Relaxed point defects in LiTlMgGeSe4 (I-4)

Each is one defect in a periodic cell, named by the atoms that it adds and removes. Nearby atoms may have rearranged, and its site needn't be the most stable one. Unless it was free, the lattice is the bulk crystal's, which may come from another functional.

Tl in place of one Se atom (Ge6Li6Mg6Se23Tl7, charge +2, atomic moments summing to 0.6 μB), relaxed in r2SCAN:
48
Lattice="-6.936 0 8.7317 -6.936 0 -8.7317 -3.468 -10.404 -4.3659" pbc="T T T"
Se -8.376 -4.83 -9.453
Tl -8.978 -8.36 -8.837
Tl -6.765 -3.738 -6.687
Tl -7.047 -10.289 -6.59
Tl -13.806 -10.338 -6.458
Ge -10.396 -6.941 -6.39
Mg -7.634 -0.937 -5.284
Se -4.901 -8.251 -5.215
Se -8.956 -5.526 -5.159
Se -11.776 -8.301 -5.023
Se -5.04 -1.151 -5.043
Mg -13.9 -6.951 -4.4
Mg -6.916 -6.88 -4.314
Li -10.527 -3.534 -4.22
Se -5.569 -4.748 -3.616
Se -15.291 -8.981 -3.472
Se -8.265 -8.988 -3.511
Se -12.606 -4.965 -3.264
Se -8.491 -2.205 -3.23
Tl -3.608 -6.691 -2.453
Ge -13.95 -10.399 -2.153
Tl -10.173 -6.953 -2.165
Ge -7.004 -10.324 -2.063
Ge -6.879 -3.508 -2.097
Ge -13.95 -3.418 -2.061
Li -13.117 -6.374 -1.032
Se -5.464 -9.075 -0.758
Se -12.596 -8.99 -0.808
Se -12.458 -2.106 -0.808
Se -5.449 -2.12 -0.816
Se -8.188 -4.886 -0.707
Mg -10.296 -3.447 -0.1
Mg -10.489 -10.379 0.066
Li -6.969 -0.094 0.117
Li -6.883 -7.018 0.169
Mg -3.455 -3.472 0.194
Se -11.626 -5.482 0.824
Se -9.053 -8.387 0.912
Se -4.801 -5.585 0.949
Se -9.069 -1.469 1.061
Se -2.039 -1.391 1.147
Tl -6.866 -3.502 2.148
Ge -10.378 -6.94 2.196
Se -8.989 -5.565 3.518
Se -4.949 -1.313 3.577
Li -10.431 -10.389 4.263
Li -10.372 -3.339 4.297
Se -8.397 -1.958 5.42

Ge in place of one Se atom (Ge7Li6Mg6Se23Tl6, charge -2), relaxed in r2SCAN:
48
Lattice="-6.936 0 8.7317 -6.936 0 -8.7317 -3.468 -10.404 -4.3659" pbc="T T T"
Tl -10.183 -7.127 -10.527
Se -8.295 -4.758 -9.467
Ge -8.905 -8.356 -8.026
Tl -13.735 -10.333 -6.588
Tl -7.137 -10.176 -6.571
Ge -10.285 -7.031 -6.626
Tl -7.002 -3.525 -6.503
Se -4.896 -8.314 -5.303
Se -4.834 -1.46 -5.308
Se -11.859 -8.197 -5.165
Se -9.054 -5.566 -5.116
Li -10.438 -10.341 -4.499
Mg -6.928 -6.908 -4.448
Li -10.463 -3.466 -4.389
Mg -13.917 -6.92 -4.324
Li -3.492 -3.53 -4.29
Mg -6.863 -0.035 -4.287
Se -8.266 -9.037 -3.628
Se -8.294 -2.129 -3.589
Se -15.273 -9.012 -3.499
Se -12.565 -4.851 -3.462
Se -5.515 -5.023 -3.313
Tl -10.325 -6.93 -2.368
Ge -6.961 -3.52 -2.202
Ge -13.908 -3.415 -2.148
Se -12.394 -9.053 -1.007
Se -5.548 -2.066 -0.979
Se -12.443 -2.033 -0.918
Se -5.548 -9.105 -0.84
Se -8.408 -4.82 -0.849
Li -13.759 -6.939 -0.017
Li -6.857 -6.881 0.012
Mg -3.541 -3.458 -0.043
Mg -10.444 -3.44 0.002
Li -0.079 -0.031 0.041
Mg -10.461 -10.393 0.062
Se -9.045 -1.394 0.761
Se -9.031 -8.344 0.862
Se -11.752 -5.505 0.889
Se -4.844 -5.434 0.969
Se -2.153 -1.485 0.965
Tl -6.938 -3.459 2.142
Ge -10.403 -0.032 2.139
Ge -10.385 -6.935 2.182
Ge -3.52 -0.005 2.199
Se -8.97 -5.55 3.46
Se -4.974 -1.343 3.51
Se -8.378 -2.018 5.315

Ge in place of one Se atom (Ge7Li6Mg6Se23Tl6, charge -1, atomic moments summing to 0.5 μB), relaxed in r2SCAN:
48
Lattice="-6.936 0 8.7317 -6.936 0 -8.7317 -3.468 -10.404 -4.3659" pbc="T T T"
Se -8.313 -4.774 -9.513
Ge -8.965 -8.311 -8.093
Tl -7.11 -10.206 -6.7
Tl -13.74 -10.347 -6.572
Ge -10.309 -7.013 -6.569
Tl -6.998 -3.514 -6.555
Se -4.907 -8.309 -5.27
Se -4.847 -1.459 -5.294
Se -11.837 -8.221 -5.129
Se -9.028 -5.572 -5.114
Li -10.45 -10.364 -4.38
Mg -6.92 -6.903 -4.379
Li -10.452 -3.474 -4.368
Mg -13.906 -6.926 -4.319
Li -3.465 -3.512 -4.326
Mg -6.898 -0.066 -4.341
Se -8.287 -9.006 -3.571
Se -15.264 -9.006 -3.479
Se -12.577 -4.829 -3.486
Se -8.281 -2.133 -3.547
Se -5.506 -4.965 -3.357
Tl -10.348 -6.902 -2.318
Ge -6.937 -3.506 -2.169
Ge -13.911 -3.407 -2.156
Tl -3.337 -7.036 -1.909
Se -12.401 -9.058 -0.979
Se -5.543 -9.11 -0.872
Se -5.536 -2.078 -0.917
Se -12.449 -2.045 -0.906
Se -8.369 -4.822 -0.829
Li -13.74 -6.916 -0.071
Mg -10.427 -10.4 0.032
Li -6.871 -6.918 0.025
Mg -10.438 -3.452 -0.003
Mg -3.522 -3.477 -0.007
Li -0.047 -0.013 0.032
Se -9.054 -1.409 0.802
Se -9.033 -8.356 0.874
Se -11.752 -5.515 0.884
Se -2.155 -1.442 0.881
Se -4.827 -5.494 0.96
Tl -6.938 -3.48 2.143
Ge -10.398 -6.951 2.182
Ge -10.406 -0.031 2.159
Ge -3.516 -0.014 2.173
Se -8.994 -5.584 3.491
Se -4.944 -1.364 3.489
Se -8.376 -1.99 5.309

Ge in place of one Li atom (Ge7Li5Mg6Se24Tl6, charge +1), relaxed in r2SCAN:
48
Lattice="-6.936 0 8.7317 -6.936 0 -8.7317 -3.468 -10.404 -4.3659" pbc="T T T"
Se -8.359 -4.793 -9.515
Ge -6.898 -0.024 -8.072
Se -9.041 -8.373 -7.913
Tl -13.795 -10.375 -6.585
Ge -10.38 -6.988 -6.56
Tl -7.03 -3.601 -6.497
Se -5.012 -1.297 -5.494
Se -4.72 -8.408 -5.201
Se -11.797 -8.278 -5.2
Se -8.97 -5.665 -5.218
Mg -6.869 -7.019 -4.36
Mg -13.713 -6.715 -4.44
Li -10.41 -3.492 -4.43
Li -3.607 -3.447 -4.445
Mg -6.961 -0.007 -4.36
Se -8.288 -9.052 -3.582
Se -15.046 -8.847 -3.603
Se -8.312 -2.098 -3.6
Se -5.601 -4.942 -3.445
Se -12.436 -4.771 -3.277
Ge -13.821 -10.353 -2.242
Tl -10.317 -6.981 -2.195
Tl -3.321 -6.876 -2.201
Ge -7.014 -3.492 -2.212
Tl -3.435 -0.003 -2.185
Ge -13.988 -3.393 -2.15
Se -5.439 -9.072 -1.102
Se -5.569 -2.11 -0.968
Se -12.598 -1.918 -0.865
Se -12.45 -9.061 -0.849
Se -8.429 -4.772 -0.828
Li -6.905 -6.936 -0.124
Mg -3.632 -3.586 -0.103
Li -13.847 -6.959 -0.039
Mg -10.531 -3.447 0.047
Li -6.951 -0.032 -0.022
Mg -10.407 -10.392 0.073
Se -8.971 -8.335 0.831
Se -9.075 -1.417 0.807
Se -4.882 -5.587 0.925
Se -2.265 -1.582 0.852
Se -11.782 -5.58 0.976
Tl -6.937 -3.387 2.112
Ge -3.522 -0.055 2.149
Ge -10.282 -6.95 2.199
Se -8.965 -5.518 3.519
Se -4.898 -1.338 3.556
Se -8.365 -2.076 5.153

Ge in place of one Mg atom (Ge7Li6Mg5Se24Tl6, charge +2), loosely relaxed in r2SCAN:
48
Lattice="-6.936 0 8.7317 -6.936 0 -8.7317 -3.468 -10.404 -4.3659" pbc="T T T"
Li -10.452 -10.39 -12.979
Se -12.181 -9.15 -9.776
Se -8.347 -4.883 -9.668
Ge -10.424 -10.402 -8.743
Se -9.182 -8.66 -7.686
Tl -6.881 -3.577 -6.758
Ge -10.564 -7.06 -6.507
Tl -13.969 -10.29 -6.397
Se -8.932 -5.683 -5.509
Se -5.153 -1.232 -5.358
Se -4.881 -8.228 -5.214
Se -11.85 -8.298 -5.013
Li -10.383 -3.63 -4.451
Mg -13.899 -6.842 -4.358
Mg -6.958 -6.921 -4.349
Se -15.26 -8.922 -3.578
Se -5.615 -4.759 -3.65
Se -12.478 -4.871 -3.48
Se -8.21 -8.981 -3.312
Se -8.172 -1.777 -3.337
Tl -3.453 -6.788 -2.426
Ge -13.94 -10.263 -2.185
Ge -13.868 -3.461 -2.204
Ge -6.807 -3.393 -2.174
Tl -10.454 -6.973 -2.116
Tl -3.281 -0.098 -2.04
Se -8.451 -4.672 -1.098
Se -12.521 -2.073 -0.861
Se -12.556 -9.03 -0.768
Se -5.427 -2.156 -0.769
Li -13.824 -6.87 -0.029
Li -7.162 -6.758 0.004
Mg -10.435 -3.392 -0.023
Li -6.911 -0.042 0.045
Mg -3.459 -3.641 0.053
Se -11.7 -5.551 0.734
Se -9.051 -8.367 0.844
Se -4.907 -5.681 0.825
Se -2.113 -1.537 0.826
Se -9.12 -1.443 1.086
Ge -10.404 -6.932 2.139
Tl -6.806 -3.429 2.239
Ge -3.404 -0.145 2.189
Se -8.979 -5.532 3.389
Se -4.759 -1.363 3.657
Mg -6.935 -0.006 4.321
Li -10.32 -3.53 4.391
Se -8.278 -2.075 5.168

Ge in place of one Mg atom (Ge7Li6Mg5Se24Tl6, charge +1, atomic moments summing to 0.7 μB), loosely relaxed in r2SCAN:
48
Lattice="-6.936 0 8.7317 -6.936 0 -8.7317 -3.468 -10.404 -4.3659" pbc="T T T"
Se -8.353 -4.847 -9.6
Ge -10.399 -10.387 -9.092
Li -6.939 -6.941 -8.733
Li -6.948 -0.01 -8.723
Se -9.193 -8.556 -7.837
Ge -10.531 -6.996 -6.574
Tl -13.883 -10.388 -6.526
Tl -6.794 -3.492 -6.531
Se -8.951 -5.652 -5.432
Se -11.878 -8.289 -5.161
Se -4.865 -8.262 -5.177
Se -4.728 -1.373 -5.115
Mg -6.963 -6.964 -4.355
Li -10.38 -3.54 -4.404
Mg -13.936 -6.944 -4.298
Se -5.572 -4.871 -3.555
Se -8.321 -9.046 -3.54
Se -12.522 -4.897 -3.489
Se -8.139 -1.868 -3.55
Se -15.28 -9.021 -3.421
Ge -13.821 -10.383 -2.172
Tl -10.414 -6.962 -2.216
Ge -13.865 -3.482 -2.171
Ge -6.822 -3.388 -2.224
Tl -3.528 -6.911 -2.142
Tl -3.391 -0.001 -2.15
Se -8.419 -4.685 -1.073
Se -12.427 -9.016 -0.865
Se -12.49 -2.104 -0.851
Se -5.701 -8.98 -0.791
Se -5.438 -2.106 -0.85
Li -6.946 -0.025 -0.079
Li -7.137 -6.744 0.04
Mg -10.426 -3.43 -0.004
Mg -3.403 -3.474 0.07
Se -4.863 -5.559 0.802
Se -11.734 -5.541 0.818
Se -9.06 -8.352 0.884
Se -9.035 -1.406 0.873
Se -2.057 -1.421 0.988
Ge -10.414 -6.935 2.194
Tl -6.923 -3.44 2.197
Ge -3.522 -0.023 2.196
Se -8.969 -5.575 3.46
Se -4.889 -1.38 3.543
Mg -6.937 -0.006 4.39
Li -10.284 -3.602 4.471
Se -8.288 -2.076 5.237

Ge in place of one Tl atom (Ge7Li6Mg6Se24Tl5, charge +1), relaxed in r2SCAN:
48
Lattice="-6.936 0 8.7317 -6.936 0 -8.7317 -3.468 -10.404 -4.3659" pbc="T T T"
Ge -10.376 -7.004 -10.101
Se -8.449 -4.828 -9.611
Se -9.165 -8.269 -8.064
Tl -6.841 -10.367 -6.695
Tl -6.922 -3.445 -6.69
Ge -10.447 -6.931 -6.532
Se -11.897 -8.288 -5.287
Se -4.892 -8.27 -5.301
Se -8.986 -5.582 -5.304
Se -4.859 -1.436 -5.204
Mg -6.885 -6.914 -4.356
Li -10.455 -3.553 -4.357
Mg -6.943 -0.144 -4.428
Li -10.42 -10.327 -4.315
Mg -13.982 -6.94 -4.328
Li -3.462 -3.634 -4.29
Se -8.233 -2.259 -3.628
Se -8.291 -8.929 -3.495
Se -12.537 -4.955 -3.46
Se -5.444 -5.092 -3.187
Se -15.41 -8.794 -3.134
Ge -6.907 -10.366 -2.261
Tl -10.305 -0.13 -2.344
Ge -13.908 -3.502 -2.232
Ge -13.93 -10.357 -2.103
Tl -10.364 -6.909 -2.07
Ge -6.892 -3.533 -2.146
Se -5.437 -9.041 -0.907
Se -12.522 -2.105 -0.918
Se -5.552 -2.021 -0.924
Se -12.442 -9.072 -0.808
Se -8.359 -4.753 -0.753
Li -13.814 -6.9 -0.071
Mg -3.49 -3.336 -0.067
Li -7.025 -6.974 -0.013
Mg -10.454 -3.4 0.015
Se -4.749 -5.606 0.632
Se -11.736 -5.532 0.776
Se -9.146 -1.273 0.806
Se -2.067 -1.339 0.783
Se -9.029 -8.41 0.876
Tl -6.972 -3.408 1.991
Ge -10.397 -6.941 2.127
Se -8.952 -5.547 3.349
Se -4.806 -1.35 3.447
Li -10.349 -10.271 4.352
Mg -6.897 -0.048 4.35
Se -8.3 -2.108 5.148

Li in place of one Mg atom (Ge13Li14Mg12Se52Tl13, charge -1), relaxed in r2SCAN:
104
Lattice="3.468 -3.468 -13.0976 10.404 10.404 4.3659 13.872 -6.936 0" pbc="T T T"
Se 8.318 -4.877 -12.272
Se 5.598 -2.079 -12.225
Ge 6.952 -3.512 -10.906
Ge 13.875 -3.47 -10.92
Tl 10.41 0.002 -10.938
Tl 17.327 -7.045 -10.83
Se 12.457 -4.821 -9.602
Se 19.396 -4.822 -9.613
Se 8.374 -2.112 -9.631
Se 15.284 -2.1 -9.61
Se 22.228 -2.113 -9.608
Se 12.461 2.12 -9.608
Li 13.879 -6.946 -8.753
Mg 10.4 -3.466 -8.726
Mg 17.335 -3.47 -8.749
Li 6.939 -0.005 -8.716
Li 13.876 0.019 -8.723
Li 20.806 -0.002 -8.745
Mg 10.419 3.482 -8.72
Mg 17.34 3.475 -8.718
Li 13.88 6.931 -8.689
Se 9.047 -5.522 -7.853
Se 4.832 -1.36 -7.922
Se 11.771 -1.41 -7.875
Se 18.696 -1.409 -7.88
Se 9.059 1.415 -7.876
Se 22.9 1.408 -7.902
Se 11.75 5.548 -7.86
Se 15.986 -5.505 -7.848
Se 15.972 1.431 -7.839
Ge 17.385 -6.928 -6.569
Tl 6.828 -3.463 -6.638
Tl 20.796 -3.479 -6.565
Ge 10.407 -0.005 -6.557
Ge 17.342 0.001 -6.556
Tl 20.8 3.466 -6.552
Tl 13.865 -3.477 -6.541
Ge 24.266 0.039 -6.537
Tl 13.872 3.567 -6.463
Se 8.977 -1.373 -5.271
Se 22.846 -1.359 -5.261
Se 11.82 -5.586 -5.226
Se 15.934 -1.364 -5.24
Se 2.084 -1.343 -5.244
Se 11.814 1.349 -5.237
Se 18.76 1.348 -5.234
Se 4.881 1.369 -5.2
Se 25.639 1.356 -5.187
Se 15.985 5.574 -5.19
Mg 13.888 -6.948 -4.387
Li 10.391 -3.474 -4.373
Li 17.342 -3.47 -4.357
Mg 6.937 -0.006 -4.389
Mg 13.874 -0.003 -4.38
Mg 20.819 -0.005 -4.359
Li 10.409 3.466 -4.353
Li 17.34 3.47 -4.385
Li 13.877 6.931 -4.369
Se 12.513 4.819 -3.553
Se 15.23 -4.884 -3.504
Se 5.58 -2.056 -3.501
Se 12.516 -2.059 -3.5
Se 19.452 -2.057 -3.499
Se 8.297 2.047 -3.502
Se 15.232 2.029 -3.484
Se 22.17 2.051 -3.488
Tl 10.506 6.922 -2.274
Ge 6.934 -3.471 -2.185
Ge 13.871 -3.477 -2.183
Tl 3.474 -0.004 -2.178
Tl 10.411 0.005 -2.19
Tl 17.34 -0.007 -2.171
Ge 13.832 3.447 -2.204
Ge 6.942 3.468 -2.189
Ge 20.81 3.465 -2.182
Se 12.464 -4.824 -0.853
Se 8.358 -2.112 -0.88
Se 15.296 -2.125 -0.878
Se 5.537 2.117 -0.859
Se 19.398 2.117 -0.855
Se 8.374 4.836 -0.906
Se 15.261 4.805 -0.885
Se 12.47 2.087 -0.825
Mg 10.403 -3.472 0.017
Mg 17.337 -3.484 0.018
Li 6.948 -0.003 -0.009
Li 13.882 -0.03 0.018
Li 20.828 -0.003 -0.013
Mg 10.411 3.466 -0.024
Mg 17.328 3.478 -0.025
Li 13.878 6.935 -0.047
Se 11.775 -1.432 0.893
Se 18.699 -1.412 0.853
Se 9.05 1.408 0.854
Se 15.988 1.411 0.856
Se 22.927 1.419 0.863
Se 11.765 5.526 0.853
Se 18.692 5.513 0.873
Ge 17.343 0 2.176
Tl 13.868 3.472 2.159
Tl 20.809 3.47 2.192
Ge 10.408 6.938 2.174
Se 15.92 5.581 3.497
Se 11.821 8.293 3.493
